Relaxed surfaces of MoFe3O6 (Ia-3)

Miller indices refer to the conventional cell with roughly a = 9.5 Å. A slab's termination, or an adsorbate's site, needn't be the most stable one. Unless it was free, the lattice is the bulk crystal's, which may come from another functional.

A (110) slab (24 Fe, 8 Mo and 48 O atoms, net moment 21.6 μB), relaxed in r2SCAN with the first 33 atoms held:
80
Lattice="8.2202 0 0 -2.717 7.7582 0 0 0 26.8086" pbc="T T F"
Fe 2.778 1.289 10.831
Fe 5.53 5.168 10.831
O 3.587 4.796 10.898
O 1.651 2.927 10.979
O -0.538 5.051 11.011
Fe 2.785 6.771 11.019
O 1.883 0.174 12.199
Fe 5.492 1.936 12.324
O -0.572 2.139 12.318
O 1.642 5.828 12.357
Mo 8.075 0.103 12.507
Mo 2.606 3.982 12.507
O 3.571 2.136 12.656
O 5.784 5.826 12.695
Fe -0.279 6.029 12.689
O 6.046 0.032 12.815
Fe 2.428 1.193 13.994
O 5.751 2.914 14.002
O 3.561 5.038 14.034
O 1.625 3.168 14.116
Fe -0.318 2.796 14.183
O -0.609 4.752 14.25
Fe 2.434 6.675 14.183
O 0.516 7.198 14.331
O 0.505 0.804 14.363
Fe 5.483 4.857 14.371
O 5.907 0.13 15.551
O 3.242 1.798 15.67
Fe 2.721 3.901 15.676
O 5.995 6.248 15.709
Mo 5.304 2.068 15.859
Mo -0.164 5.948 15.859
O 1.897 5.647 16.008
O 0.165 6.313 7.205
O 0.945 1.386 7.362
O 4.574 6.87 7.541
O 5.915 3.239 7.622
O 3.041 4.696 7.598
Fe 4.909 4.941 7.611
Fe -0.424 2.554 7.726
O 4.662 0.652 7.791
Fe 2.701 1.018 7.767
Fe 2.656 6.632 7.756
O 0.397 3.955 8.803
Mo -0.115 5.886 8.854
Fe -2.669 7.7 8.911
Mo 5.371 2.001 9.024
O 6.192 5.551 9.013
O 3.4 2.415 9.101
Fe 2.458 4.084 9.306
O 7.384 1.645 9.416
O 1.759 6.071 9.518
O -0.666 7.727 9.47
O 4.745 0.785 10.642
Fe -0.282 3.168 10.7
O 5.79 3.167 10.681
O 4.732 7.126 10.652
Fe 7.871 0.216 15.953
O 7.326 2.431 16.042
O 4.675 3.971 16.268
O 0.33 7.286 17.301
Fe 2.406 7.005 17.367
O 0.758 0.99 17.472
Fe 2.782 1.409 17.544
O 1.835 3.413 17.632
Fe 5.489 5.116 17.564
O 5.085 1.18 17.687
Fe -0.083 3.019 17.694
O -0.798 4.869 17.683
O 4.433 6.853 17.851
O 1.962 5.887 18.916
Mo 8.101 0.262 19.032
Fe 0.078 6.241 19.019
Fe 5.359 2.481 19.091
O 3.371 2.168 19.231
O 4.639 4.388 19.192
O 7.272 2.044 19.254
Mo 2.722 4.025 19.322
O -1.439 7.136 19.798
O 1.982 3.956 20.825

A (211) slab (36 Fe, 12 Mo and 72 O atoms, net moment 32.9 μB), relaxed in r2SCAN with the first 44 atoms held:
120
Lattice="8.2202 0 0 -0.0381 13.475 0 0 0 26.213" pbc="T T F"
O 4.933 4.916 11.15
Fe 2.492 8.619 11.091
Fe 2.804 5.067 11.203
Fe 2.785 11.804 11.203
O 7.386 13.399 11.648
O 3.316 6.939 11.672
O 3.072 3.197 11.85
O 7.166 3.474 11.822
Fe 5.53 10.32 11.837
Mo 5.396 0.015 11.951
Mo 5.377 6.753 11.951
Fe 5.224 3.185 12.065
O 3.587 10.031 12.08
O 7.682 10.308 12.052
O 7.438 6.567 12.23
O 3.368 0.106 12.253
Fe 7.969 1.701 12.699
Fe 7.95 8.439 12.699
Fe 0.042 4.887 12.811
O 5.821 8.59 12.752
O 1.642 11.652 12.833
Fe 7.941 11.992 13.021
O 1.651 8.45 13.081
O 5.784 11.818 13.127
O 6.046 1.547 13.213
O 2.022 5.222 13.184
Fe 2.778 6.955 13.767
O 0.554 0.347 13.864
O 0.563 3.059 13.852
Mo 2.625 3.388 13.881
O 4.687 3.716 13.91
O 4.696 6.428 13.898
Mo 2.606 10.125 13.881
Fe 2.434 13.295 13.995
O 7.425 5.229 14.549
O 3.228 1.554 14.578
O 7.649 8.432 14.635
Fe 5.492 8.259 14.741
O 3.561 11.801 14.681
O 3.571 8.598 14.929
Fe 5.209 1.889 14.951
O 7.612 11.661 15.01
Fe 5.502 5.075 15.063
Fe 5.483 11.812 15.063
O 1.867 6.712 6.825
O 2.85 1.532 7.007
O 4.645 7.153 7.211
O 2.351 11.759 7.262
Fe 0.314 11.694 7.608
O 0.659 0.066 7.894
Mo 2.599 0.062 7.944
Mo 3.107 6.808 7.973
Fe 3.019 3.17 8.076
O 0.204 9.819 8.063
O 4.712 10.205 8.099
O 4.877 3.233 8.302
O 4.655 13.416 8.291
Fe 2.831 10.29 8.388
O 1.337 3.158 8.819
Fe 5.24 8.529 8.836
Fe 5.414 1.594 8.926
Fe 5.383 11.787 8.916
O 3.26 5.245 8.962
O 2.96 8.275 9.099
O 7.253 4.841 9.174
Fe 5.35 4.89 9.231
O 7.298 11.912 9.226
O 7.208 1.779 9.303
Fe 0.055 0.275 9.826
O 5.8 6.976 9.848
Mo 8.071 9.996 9.85
O 2.208 13.418 9.853
Mo -0.005 3.418 9.971
O 6.238 9.63 10.122
O 1.823 10.491 10.147
Fe 7.706 6.513 10.261
O 0.422 8.214 10.494
O 4.854 1.67 10.739
O 4.717 11.953 10.696
O 0.901 5.075 10.808
Fe 2.771 1.51 11.049
O 0.854 1.824 11.107
O 1.705 6.846 15.366
O 6.03 0.227 15.556
Fe 0.036 3.681 15.675
Mo 8.105 0.017 15.807
Fe 8.023 9.908 15.81
O 1.722 10.21 15.77
O 2.127 3.614 15.893
Mo 8.056 6.703 15.939
O 5.775 9.957 15.901
O 6.253 3.347 15.993
O 6.067 6.837 16.123
O 1.891 13.349 16.13
O 0.18 1.877 16.249
O 4.336 4.917 16.578
Fe 2.422 5.379 16.629
Fe 2.443 8.412 16.64
Fe 2.448 1.775 16.704
Fe 2.632 11.703 16.855
O 0.25 5.177 16.993
O 4.34 1.847 17.08
O 0.495 8.227 17.204
O 4.647 12.029 17.314
Fe 5.532 0.355 17.532
O 3.113 6.951 17.613
Mo 5.207 10.12 17.735
Mo 5.461 3.503 17.785
Fe 4.946 6.538 17.789
O 3.464 9.695 17.756
O 7.39 13.137 17.813
Fe -0.002 1.474 18.175
Fe 7.414 9.002 18.247
O 5.657 8.239 18.333
O 1.737 1.793 18.379
O 1.625 11.64 18.352
Fe 8.124 11.561 18.545
O 6.445 2.055 18.553
O 5.441 4.957 18.846
O 6.627 10.562 19.052

A (100) slab (36 Fe, 12 Mo and 72 O atoms, net moment 32.4 μB), relaxed in r2SCAN:
120
Lattice="9.5447 0 0 0 9.5119 0 0 0 28.708" pbc="T T F"
O 0.637 0.637 7.629
O 5.409 8.875 7.629
Fe 9.444 2.362 7.902
Fe 4.671 7.15 7.902
Fe 2.285 0.091 8.089
Fe 7.057 9.421 8.089
O 8.306 3.909 8.405
O 3.533 5.602 8.405
O 3.599 1.442 8.454
O 5.561 3.382 8.545
O 0.788 6.13 8.545
O 8.372 8.07 8.454
O 8.057 1.276 8.887
O 1.213 3.392 8.918
O 5.985 6.12 8.918
O 3.284 8.236 8.887
Mo 4.728 0.141 9.465
Mo 4.806 4.649 9.453
Mo 0.034 4.863 9.453
Mo 9.501 9.371 9.465
Fe 7.177 2.834 9.74
Fe 2.405 6.678 9.74
Fe 2.338 2.14 9.771
Fe 7.111 7.372 9.771
O 6.052 1.344 10.534
O 3.472 3.574 10.54
O 8.245 5.938 10.54
O 1.28 8.168 10.534
O 0.89 1.256 10.815
O 5.662 8.256 10.815
O 8.657 3.412 10.937
O 3.885 6.1 10.937
O 3.551 0.943 11.053
O 6 3.925 11.056
O 1.228 5.587 11.056
O 8.324 8.569 11.053
Fe 4.779 2.384 11.719
Fe 0.006 7.128 11.719
Fe 6.877 0.041 11.966
Fe 2.105 9.471 11.966
Fe 2.697 4.748 12.071
Fe 7.47 4.764 12.071
Fe 0.018 2.343 12.232
Fe 4.79 7.168 12.232
O 8.321 0.954 12.948
O 3.548 8.558 12.948
O 1.239 3.774 12.985
O 6.012 5.738 12.985
O 5.726 1.409 13.133
O 3.834 3.337 13.143
O 8.607 6.175 13.143
O 0.954 8.103 13.133
O 1.38 1.203 13.412
O 6.153 8.309 13.412
O 8.19 3.516 13.492
O 3.418 5.996 13.492
Mo 0 0 14.354
Mo 4.772 0 14.354
Fe 7.159 2.069 14.354
Fe 2.386 2.63 14.354
Mo 0 4.756 14.354
Mo 4.772 4.756 14.354
Fe 7.159 6.882 14.354
Fe 2.386 7.443 14.354
O 6.127 3.516 15.216
O 1.355 5.996 15.216
O 3.392 1.203 15.296
O 8.164 8.309 15.296
O 8.591 1.409 15.575
O 0.938 3.337 15.565
O 5.71 6.175 15.565
O 3.819 8.103 15.575
O 3.533 3.774 15.723
O 8.305 5.738 15.723
O 5.996 0.954 15.76
O 1.224 8.558 15.76
Fe 4.755 2.343 16.476
Fe 9.527 7.168 16.476
Fe 2.075 4.748 16.637
Fe 6.847 4.764 16.637
Fe 7.44 0.041 16.742
Fe 2.668 9.471 16.742
Fe 9.539 2.384 16.989
Fe 4.766 7.128 16.989
O 1.221 0.943 17.655
O 8.317 3.925 17.652
O 3.545 5.587 17.652
O 5.993 8.569 17.655
O 5.66 3.412 17.771
O 0.888 6.1 17.771
O 3.883 1.256 17.893
O 8.655 8.256 17.893
O 8.265 1.344 18.174
O 1.3 3.574 18.168
O 6.072 5.938 18.168
O 3.492 8.168 18.174
Fe 2.434 2.14 18.937
Fe 7.206 7.372 18.937
Fe 7.14 2.834 18.968
Fe 2.368 6.678 18.968
Mo 0.044 0.141 19.243
Mo 4.816 9.371 19.243
Mo 9.511 4.649 19.255
Mo 4.738 4.863 19.255
O 6.26 1.276 19.821
O 3.559 3.392 19.79
O 8.332 6.12 19.79
O 1.488 8.236 19.821
O 8.756 3.382 20.163
O 3.984 6.13 20.163
O 1.173 1.442 20.254
O 6.011 3.909 20.303
O 1.239 5.602 20.303
O 5.945 8.07 20.254
Fe 2.488 0.091 20.62
Fe 7.26 9.421 20.62
Fe 4.873 2.362 20.807
Fe 0.101 7.15 20.807
O 4.135 0.637 21.079
O 8.908 8.875 21.079
